Relaxed structures: Fd-3m Ge(110) on Cmme Pb2OClF(010)

3 cells of Ge(110) on 2 of Pb2OClF(010), with [001] along [100]; the film is strained by +1.2% and −4.4% in the plane and +0.7% along its normal. The learned potential PET-MAD placed the film on the substrate, for up to three pairs of terminations. DFT then relaxed up to 6 Å on each side of the interface, with the rest of the substrate held and the rest of the film rigid, and the same atoms of each slab alone.

The interface (Cl12F12Ge66H6O12Pb24), relaxed in r2SCAN+rVV10:
132
Lattice="5.7265 0 0 0 11.4691 0 0 0 56" pbc="T T F"
Cl 0.005 4.505 7.479
Cl 0.005 10.239 7.479
Pb 0 1.211 8.904
Pb 0 6.945 8.904
Pb 2.863 4.424 8.953
Pb 2.863 10.158 8.953
O 1.449 0.045 10.237
O 4.272 0.05 10.236
O 1.449 5.78 10.237
O 4.272 5.784 10.236
F 1.478 2.909 10.26
F 4.249 2.906 10.263
F 1.478 8.644 10.26
F 4.249 8.641 10.263
Pb 5.723 4.495 11.522
Pb 5.723 10.23 11.522
Pb 2.86 1.296 11.57
Pb 2.86 7.03 11.57
Cl 0 1.28 13.396
Cl 2.863 4.455 13.396
Cl 0 7.014 13.396
Cl 2.863 10.19 13.396
Pb 2.863 1.272 15.21
Pb 0 4.463 15.21
Pb 2.863 7.007 15.21
Pb 0 10.197 15.21
O 1.432 0 16.513
O 4.295 0 16.513
F 1.432 2.867 16.513
F 4.295 2.867 16.513
O 1.432 5.735 16.513
O 4.295 5.735 16.513
F 1.432 8.602 16.513
F 4.295 8.602 16.513
Pb 0 1.272 17.816
Pb 2.863 4.463 17.816
Pb 0 7.007 17.816
Pb 2.863 10.197 17.816
Cl 2.863 1.28 19.63
Cl 0 4.455 19.63
Cl 2.863 7.014 19.63
Cl 0 10.19 19.63
Pb 0.2 1.258 21.485
Pb 2.762 4.471 21.48
Pb 5.532 6.992 21.485
Pb 2.97 10.204 21.481
F 4.443 2.9 22.657
O 1.243 5.71 22.723
F 1.29 8.63 22.658
O 4.489 11.444 22.723
O 1.629 0.014 22.856
F 1.559 2.897 22.899
O 4.105 5.747 22.856
F 4.175 8.63 22.9
Pb 3.124 1.308 24.041
Pb 2.61 7.041 24.044
Pb 5.628 4.475 24.144
Pb 0.106 10.21 24.144
Cl 0.643 1.491 25.76
Cl 5.097 7.226 25.758
Ge 2.024 5.262 26.86
Ge 3.72 10.997 26.859
Ge 3.693 3.445 26.951
Ge 2.05 9.181 26.951
Ge 2.333 1.469 27.443
Ge 3.41 7.204 27.443
Ge 0.802 5.294 29.033
Ge 4.942 11.028 29.033
Ge 4.963 3.425 29.058
Ge 0.781 9.16 29.058
Ge 0.694 1.487 29.251
Ge 5.051 7.222 29.25
Ge 3.627 3.415 31.131
Ge 2.115 5.303 31.117
Ge 2.117 9.15 31.131
Ge 3.63 11.038 31.117
Ge 2.161 1.489 31.179
Ge 3.583 7.224 31.179
Ge 0.744 1.491 33.157
Ge 5 3.403 33.157
Ge 0.744 5.314 33.157
Ge 5 7.226 33.157
Ge 0.744 9.137 33.157
Ge 5 11.049 33.157
Ge 2.137 1.491 35.17
Ge 3.608 3.403 35.17
Ge 2.137 5.314 35.17
Ge 3.608 7.226 35.17
Ge 2.137 9.137 35.17
Ge 3.608 11.049 35.17
Ge 0.744 1.491 37.184
Ge 5 3.403 37.184
Ge 0.744 5.314 37.184
Ge 5 7.226 37.184
Ge 0.744 9.137 37.184
Ge 5 11.049 37.184
Ge 2.137 1.491 39.197
Ge 3.608 3.403 39.197
Ge 2.137 5.314 39.197
Ge 3.608 7.226 39.197
Ge 2.137 9.137 39.197
Ge 3.608 11.049 39.197
Ge 0.744 1.491 41.21
Ge 5 3.403 41.21
Ge 0.744 5.314 41.21
Ge 5 7.226 41.21
Ge 0.744 9.137 41.21
Ge 5 11.049 41.21
Ge 2.138 1.492 43.22
Ge 3.61 3.404 43.221
Ge 2.138 5.315 43.22
Ge 3.61 7.227 43.221
Ge 2.138 9.139 43.22
Ge 3.61 11.05 43.221
Ge 0.745 1.493 45.231
Ge 4.998 3.404 45.234
Ge 0.745 5.316 45.231
Ge 4.998 7.227 45.234
Ge 0.745 9.139 45.231
Ge 4.998 11.05 45.234
Ge 2.152 1.496 47.217
Ge 3.591 3.407 47.218
Ge 2.152 5.319 47.217
Ge 3.591 7.23 47.218
Ge 2.152 9.142 47.217
Ge 3.591 11.053 47.218
H 1.244 1.494 48.46
H 4.503 3.405 48.458
H 1.244 5.318 48.46
H 4.503 7.228 48.458
H 1.244 9.141 48.46
H 4.503 11.051 48.458

The strained slab of Fd-3m Ge(110) alone (Ge66H6), relaxed in r2SCAN+rVV10:
72
Lattice="5.7265 0 0 0 11.4691 0 0 0 35.84" pbc="T T F"
Ge 1.869 1.513 7.093
Ge 1.869 5.336 7.093
Ge 1.868 9.16 7.093
Ge 3.135 3.425 7.904
Ge 3.134 7.248 7.903
Ge 3.134 11.072 7.903
Ge 0.772 1.513 9.381
Ge 5.005 3.424 9.448
Ge 0.772 5.336 9.382
Ge 5.004 7.248 9.448
Ge 0.772 9.159 9.382
Ge 5.004 11.071 9.448
Ge 2.119 1.513 11.442
Ge 2.119 5.336 11.443
Ge 2.119 9.159 11.443
Ge 3.598 3.424 11.474
Ge 3.598 7.248 11.474
Ge 3.598 11.071 11.474
Ge 0.746 1.512 13.474
Ge 5.001 3.424 13.474
Ge 0.746 5.335 13.474
Ge 5.001 7.247 13.474
Ge 0.746 9.158 13.474
Ge 5.001 11.07 13.474
Ge 2.138 1.512 15.487
Ge 3.609 3.423 15.487
Ge 2.138 5.335 15.487
Ge 3.609 7.246 15.487
Ge 2.138 9.158 15.487
Ge 3.609 11.069 15.487
Ge 0.746 1.512 17.501
Ge 5.001 3.424 17.501
Ge 0.746 5.335 17.501
Ge 5.001 7.247 17.501
Ge 0.746 9.158 17.501
Ge 5.001 11.07 17.501
Ge 2.138 1.512 19.514
Ge 3.609 3.423 19.514
Ge 2.138 5.335 19.514
Ge 3.609 7.246 19.514
Ge 2.138 9.158 19.514
Ge 3.609 11.069 19.514
Ge 0.746 1.512 21.528
Ge 5.001 3.424 21.528
Ge 0.746 5.335 21.528
Ge 5.001 7.247 21.528
Ge 0.746 9.158 21.528
Ge 5.001 11.07 21.528
Ge 2.139 1.513 23.538
Ge 3.611 3.424 23.538
Ge 2.139 5.336 23.538
Ge 3.611 7.247 23.538
Ge 2.139 9.159 23.538
Ge 3.611 11.07 23.538
Ge 0.746 1.513 25.549
Ge 0.746 5.337 25.549
Ge 0.746 9.159 25.549
Ge 5 3.425 25.551
Ge 5 7.248 25.551
Ge 5 11.071 25.551
Ge 2.153 1.516 27.534
Ge 3.592 3.428 27.535
Ge 2.153 5.339 27.534
Ge 3.592 7.251 27.535
Ge 2.153 9.162 27.534
Ge 3.592 11.074 27.535
H 1.246 1.515 28.777
H 4.504 3.426 28.775
H 1.246 5.338 28.777
H 4.504 7.249 28.775
H 1.246 9.161 28.777
H 4.504 11.072 28.775
